Crystal record: BaSr2LaO4 (Cm)

BaSr2LaO4 was built from Ba3LaO4 (C2/m; itself a constructed crystal) by replacing 66.7% of the Ba by Sr in an ordered pattern.

Method
Our DFT code relaxed the cell in r2SCAN, with our DFT code's soft PAW datasets, plane waves to 500 eV, Gaussian smearing of 0.1 eV. A copy was also relaxed with PBEsol (our DFT code), the machine-learned potential MACE-MPA-0 and SOGGA (VASP).

Computing times, on virtual CPUs of a shared AMD EPYC server
Method | k-points | One run
r2SCAN (our DFT code) | 10×10×5 | 2.8 min on 1 CPU
PBEsol (our DFT code) | 10×10×5 | 1.7 min on 1 CPU
SOGGA (VASP) | 10×10×5 | not given
r2SCAN (our DFT code, second run) | 10×10×5 | 1.9 min on 1 CPU
HSE06 (our DFT code) | 8×8×4 | 3.1 min on 4 CPUs
MACE-MPA-0 | n/a | under 1 s on 1 CPU
One run is the wall time to compute the 8-atom cell from scratch, at fixed geometry with those k-points, plus any analysis of its bands, orbitals and charges, which differs between methods.

SOGGA is a GGA for solids, which keeps the gradient expansion to second order. The density of states is a broadened average over interpolated bands, and can be 20% or more from the value at the Fermi level itself.

Structure
Monoclinic, Cm (No. 8), with a = 12.314 Å, b = 3.697 Å, c = 6.443 Å, β = 100.5°
O 2a (0.8824, 0, 0.636), 2a (0.1088, 0, 0.394), 2a (0.6210, 0, 0.847), 2a (0.3881, 0, 0.122)
Sr 2a (0.0018, 0, 0.000), 2a (0.2517, 0, 0.752)
Ba 2a (0.7483, 0, 0.248)
La 2a (0.4978, 0, 0.502)

Stability
At 0 K, r2SCAN finds no imaginary vibration at the zone centre.

Properties
Property | r2SCAN | PBEsol | MACE-MPA-0 | SOGGA
Formation energy (eV/atom) | −2.921 | −2.775 | −2.830 | −2.741
Volume per atom (Å³) | 18.03 | 17.54 | 19.12 | 17.46
Bulk modulus (GPa) | n/a | 97 | 68 | n/a
Density of states within 0.4 eV of E_F (states/eV per atom) | 0.22 | 0.22 | n/a | 0.21
Shear modulus (GPa) | n/a | 54 | 41 | n/a
Debye temperature from elasticity (K) | n/a | 379 | 335 | n/a

It has no band gap in r2SCAN, and the states at the Fermi level are mainly La d, Ba d and Sr d. It has none in HSE06 either.